Relaxed structures from a DFT study of the etch step CHF3(g) → CHF (on 1 N) + 2 F (each on 1 Si), with the surface's Si-N parted (CHF3 breaking its C-F bond) on bare β-Si3N4(0001)

They can include metastable forms, forms that only their symmetry keeps from distorting, and reference structures, such as a clean host or a free molecule. Many lattices were held, and may come from another functional. Learned potentials proposed many of the starting structures, and made any amorphous part.

A slab (1 C, 3 F, 19 H, 60 N and 45 Si atoms), relaxed in r2SCAN+rVV10 with the first 60 atoms held:
128
Lattice="13.1581 0 0 -6.5791 11.3953 0 0 0 22.5" pbc="T T F"
H 10.907 0.976 6
H 6.859 1.361 6
H 1.971 1.461 6
H 4.328 4.775 6
H 0.28 5.159 6
H 8.55 5.26 6
H -2.251 8.573 6
H 6.859 8.958 6
H 1.971 9.058 6
H 4.546 1.866 6.36
H -0.657 2.727 6.36
H 9.269 3.005 6.359
H -2.033 5.664 6.36
H 5.922 6.525 6.36
H 2.689 6.803 6.359
H 4.546 9.463 6.36
H -0.657 10.323 6.36
H -3.89 10.602 6.359
N 8.772 0 7.197
Si 10.487 0.212 7.197
Si 7.731 1.379 7.197
Si 1.52 2.207 7.197
N -0.203 2.392 7.197
N 4.609 2.426 7.197
N 8.752 2.779 7.197
N 2.193 3.798 7.197
Si 3.908 4.011 7.197
Si 1.152 5.177 7.197
Si 8.099 6.006 7.197
N -1.97 6.225 7.197
N 6.376 6.191 7.197
N 2.173 6.577 7.197
N -4.386 7.597 7.197
Si -2.672 7.809 7.197
Si 7.731 8.975 7.197
Si 1.52 9.804 7.197
N -0.203 9.989 7.197
N 4.609 10.023 7.197
N -4.406 10.375 7.197
N 4.386 0 8.649
N 10.985 1.02 8.649
N 1.97 1.372 8.649
N 6.783 1.406 8.649
Si 5.059 1.591 8.649
Si -1.152 2.42 8.649
Si 9.251 3.586 8.649
N -2.193 3.799 8.649
N 4.406 4.818 8.649
N 0.203 5.205 8.649
N 8.549 5.171 8.649
Si -1.52 5.389 8.649
Si 5.427 6.218 8.649
Si 2.672 7.384 8.649
N 4.386 7.597 8.649
N -2.173 8.617 8.649
N 1.97 8.969 8.649
N 6.782 9.003 8.649
Si 5.059 9.188 8.649
Si -1.152 10.017 8.649
Si -3.908 11.183 8.649
Si 10.464 0.171 10.026
Si 7.732 1.407 10.098
Si 1.512 2.192 10.119
N -0.197 2.416 10.083
N 4.683 2.421 10.121
N 8.722 2.823 10.111
N 2.214 3.78 10.12
Si 3.935 3.983 10.082
Si 1.165 5.172 10.068
Si 8.066 6.034 10.062
N 6.329 6.143 10.125
N -1.938 6.23 10.092
N 2.143 6.617 10.113
N -4.386 7.626 10.119
Si -2.64 7.803 10.127
Si 7.756 9.018 10.07
Si 1.48 9.777 10.111
N -0.227 9.951 10.129
N 4.65 10.01 10.094
N -4.41 10.422 10.107
N 2.172 11.366 10.154
N 10.858 1.143 11.327
Si -1.236 2.466 11.46
N 0.181 5.057 11.489
N 8.618 5.273 11.498
Si 5.106 9.127 11.546
N 4.379 0.032 11.585
N 6.859 1.334 11.624
N 1.866 1.376 11.614
Si 9.232 3.669 11.616
N -2.205 3.836 11.565
N 4.253 4.802 11.584
Si -1.532 5.426 11.621
Si 2.677 7.329 11.648
N -2.184 8.611 11.607
N 2.132 9.034 11.577
N 6.814 8.96 11.558
Si -1.206 10.03 11.587
Si -3.927 11.206 11.64
Si 5.095 1.611 11.667
Si 5.407 6.134 11.681
N 4.398 7.57 11.658
Si 2.73 10.167 12.675
Si 8.095 1.556 12.809
Si 3.62 3.693 12.763
Si 1.255 5.184 12.781
Si 7.948 6.144 12.785
Si -5.134 8.981 12.783
N 4.468 10.17 12.818
Si 11.142 0.543 12.86
N -0.597 1.745 12.977
N 4.529 2.396 13.033
N 6.366 6.129 13.044
N -1.863 6.197 13.027
N 2.157 6.494 13.002
N -0.128 10.136 12.979
N -4.366 10.36 13.011
Si 1.164 1.97 13.093
N 8.718 3.007 13.06
Si -2.551 7.668 13.072
N 1.908 3.655 13.21
N -4.352 7.543 13.237
N 9.165 0.314 13.333
C -0.583 10.529 14.073
F -2.172 8.542 14.346
H -1.591 10.853 14.341
F 1.645 1.299 14.427
F 0.236 10.635 15.133

A slab (1 C, 3 F, 19 H, 60 N and 45 Si atoms), relaxed in r2SCAN+rVV10 with the first 60 atoms held:
128
Lattice="13.1581 0 0 -6.5791 11.3953 0 0 0 22.5" pbc="T T F"
H 10.907 0.976 6
H 6.859 1.361 6
H 1.971 1.461 6
H 4.328 4.775 6
H 0.28 5.159 6
H 8.55 5.26 6
H -2.251 8.573 6
H 6.859 8.958 6
H 1.971 9.058 6
H 4.546 1.866 6.36
H -0.657 2.727 6.36
H 9.269 3.005 6.359
H -2.033 5.664 6.36
H 5.922 6.525 6.36
H 2.689 6.803 6.359
H 4.546 9.463 6.36
H -0.657 10.323 6.36
H -3.89 10.602 6.359
N 8.772 0 7.197
Si 10.487 0.212 7.197
Si 7.731 1.379 7.197
Si 1.52 2.207 7.197
N -0.203 2.392 7.197
N 4.609 2.426 7.197
N 8.752 2.779 7.197
N 2.193 3.798 7.197
Si 3.908 4.011 7.197
Si 1.152 5.177 7.197
Si 8.099 6.006 7.197
N -1.97 6.225 7.197
N 6.376 6.191 7.197
N 2.173 6.577 7.197
N -4.386 7.597 7.197
Si -2.672 7.809 7.197
Si 7.731 8.975 7.197
Si 1.52 9.804 7.197
N -0.203 9.989 7.197
N 4.609 10.023 7.197
N -4.406 10.375 7.197
N 4.386 0 8.649
N 10.985 1.02 8.649
N 1.97 1.372 8.649
N 6.783 1.406 8.649
Si 5.059 1.591 8.649
Si -1.152 2.42 8.649
Si 9.251 3.586 8.649
N -2.193 3.799 8.649
N 4.406 4.818 8.649
N 0.203 5.205 8.649
N 8.549 5.171 8.649
Si -1.52 5.389 8.649
Si 5.427 6.218 8.649
Si 2.672 7.384 8.649
N 4.386 7.597 8.649
N -2.173 8.617 8.649
N 1.97 8.969 8.649
N 6.782 9.003 8.649
Si 5.059 9.188 8.649
Si -1.152 10.017 8.649
Si -3.908 11.183 8.649
N 8.772 -0.001 10.115
Si 10.504 0.188 10.073
Si 7.75 1.405 10.069
Si 1.485 2.197 10.101
N -0.234 2.356 10.112
N 4.656 2.416 10.112
N 8.734 2.823 10.112
N 2.196 3.791 10.117
Si 3.919 3.982 10.068
Si 1.169 5.196 10.071
Si 8.065 6.005 10.072
N -1.925 6.215 10.112
N 6.344 6.159 10.114
N 2.158 6.619 10.111
N -4.385 7.596 10.119
Si -2.653 7.778 10.071
Si 7.746 8.998 10.069
Si 1.489 9.804 10.072
N -0.235 9.953 10.116
N 4.655 10.014 10.114
N -4.417 10.411 10.107
N 10.893 1.039 11.54
N 6.82 1.329 11.545
N 4.327 4.82 11.542
N 0.235 5.123 11.536
N 8.595 5.237 11.542
N -2.251 8.618 11.548
N 6.816 8.925 11.544
N 2.015 9.038 11.549
N 2.007 1.422 11.577
Si 5.088 1.581 11.623
Si -1.161 2.416 11.642
Si 9.254 3.614 11.631
N 10.962 3.8 11.578
Si -1.491 5.37 11.633
Si 5.399 6.203 11.636
Si 2.663 7.406 11.638
N 4.381 7.596 11.59
Si 5.079 9.174 11.636
Si -1.172 9.996 11.636
Si -3.911 11.205 11.613
N -2.19 11.394 11.603
Si 7.97 1.473 12.784
Si 3.845 3.769 12.779
Si 1.383 5.242 12.778
Si 7.902 6.141 12.793
Si -2.707 7.551 12.786
Si -5.194 9.036 12.782
Si 1.332 9.965 12.792
Si 3.885 11.378 12.79
Si 1.345 2.254 12.935
N -0.256 2.352 13.032
N 4.637 2.392 13.032
N 8.76 2.838 13.042
N -1.93 6.179 13.043
N 6.323 6.177 13.043
N 2.172 6.613 13.033
N -0.25 9.993 13.05
N 4.648 9.994 13.041
N -4.346 10.373 13.018
N 2.185 3.789 13.244
N 8.78 0.006 13.256
N 8.773 7.575 13.26
H 3.799 0.558 14.223
F 1.863 1.38 14.419
C 3.18 0.833 15.074
F 3.586 1.84 15.782
F -3.852 11.281 15.827

A slab (1 C, 3 F, 19 H, 60 N and 45 Si atoms), relaxed in r2SCAN+rVV10 with the first 60 atoms held:
128
Lattice="13.1581 0 0 -6.5791 11.3953 0 0 0 22.5" pbc="T T F"
H 10.907 0.976 6
H 6.859 1.361 6
H 1.971 1.461 6
H 4.328 4.775 6
H 0.28 5.159 6
H 8.55 5.26 6
H -2.251 8.573 6
H 6.859 8.958 6
H 1.971 9.058 6
H 4.546 1.866 6.36
H -0.657 2.727 6.36
H 9.269 3.005 6.359
H -2.033 5.664 6.36
H 5.922 6.525 6.36
H 2.689 6.803 6.359
H 4.546 9.463 6.36
H -0.657 10.323 6.36
H -3.89 10.602 6.359
N 8.772 0 7.197
Si 10.487 0.212 7.197
Si 7.731 1.379 7.197
Si 1.52 2.207 7.197
N -0.203 2.392 7.197
N 4.609 2.426 7.197
N 8.752 2.779 7.197
N 2.193 3.798 7.197
Si 3.908 4.011 7.197
Si 1.152 5.177 7.197
Si 8.099 6.006 7.197
N -1.97 6.225 7.197
N 6.376 6.191 7.197
N 2.173 6.577 7.197
N -4.386 7.597 7.197
Si -2.672 7.809 7.197
Si 7.731 8.975 7.197
Si 1.52 9.804 7.197
N -0.203 9.989 7.197
N 4.609 10.023 7.197
N -4.406 10.375 7.197
N 4.386 0 8.649
N 10.985 1.02 8.649
N 1.97 1.372 8.649
N 6.783 1.406 8.649
Si 5.059 1.591 8.649
Si -1.152 2.42 8.649
Si 9.251 3.586 8.649
N -2.193 3.799 8.649
N 4.406 4.818 8.649
N 0.203 5.205 8.649
N 8.549 5.171 8.649
Si -1.52 5.389 8.649
Si 5.427 6.218 8.649
Si 2.672 7.384 8.649
N 4.386 7.597 8.649
N -2.173 8.617 8.649
N 1.97 8.969 8.649
N 6.782 9.003 8.649
Si 5.059 9.188 8.649
Si -1.152 10.017 8.649
Si -3.908 11.183 8.649
N 8.774 0.006 10.113
Si 10.508 0.19 10.095
Si 7.749 1.406 10.071
Si 1.489 2.212 10.064
N -0.231 2.359 10.112
N 4.654 2.415 10.115
N 8.737 2.826 10.115
N 2.194 3.802 10.116
Si 3.926 3.983 10.072
Si 1.17 5.208 10.071
Si 8.068 6.005 10.071
N -1.919 6.217 10.116
N 6.347 6.153 10.112
N 2.159 6.623 10.114
N -4.384 7.594 10.111
Si -2.656 7.78 10.07
Si 7.746 8.998 10.068
Si 1.492 9.812 10.069
N -0.235 9.953 10.113
N 4.656 10.016 10.113
N -4.425 10.42 10.116
N 6.814 1.324 11.542
N 2.039 1.453 11.532
N 4.328 4.831 11.542
N 0.245 5.129 11.55
N 8.605 5.242 11.547
N -2.272 8.63 11.545
N 6.816 8.904 11.533
N 2.027 9.043 11.538
N 10.905 1.029 11.571
Si 5.084 1.573 11.637
Si -1.175 2.401 11.63
Si 9.252 3.61 11.639
N -2.188 3.799 11.595
Si -1.491 5.376 11.638
Si 5.405 6.212 11.633
Si 2.675 7.423 11.633
N 4.387 7.6 11.586
Si 5.077 9.185 11.639
Si -1.175 9.999 11.637
Si -3.916 11.214 11.637
N -2.2 11.39 11.6
Si 7.965 1.451 12.783
Si 1.36 2.394 12.76
Si 3.89 3.779 12.792
Si 1.39 5.285 12.789
Si 7.907 6.162 12.788
Si -2.707 7.565 12.789
Si -5.208 9.063 12.776
Si 1.328 9.964 12.776
Si 10.502 0.029 12.907
N -0.218 2.382 13.025
N 4.642 2.389 13.043
N 8.756 2.82 13.037
N -1.929 6.192 13.044
N 6.328 6.177 13.042
N 2.189 6.645 13.046
N -0.252 9.953 13.037
N 4.715 10.025 13.031
N -4.453 10.452 13.047
N 2.191 11.382 13.237
N 2.211 3.82 13.257
N -4.386 7.603 13.255
H 12.901 0.187 14.427
F 10.962 0.942 14.422
C 12.198 0.498 15.198
F -0.644 1.555 15.878
F 5.179 10.95 15.977
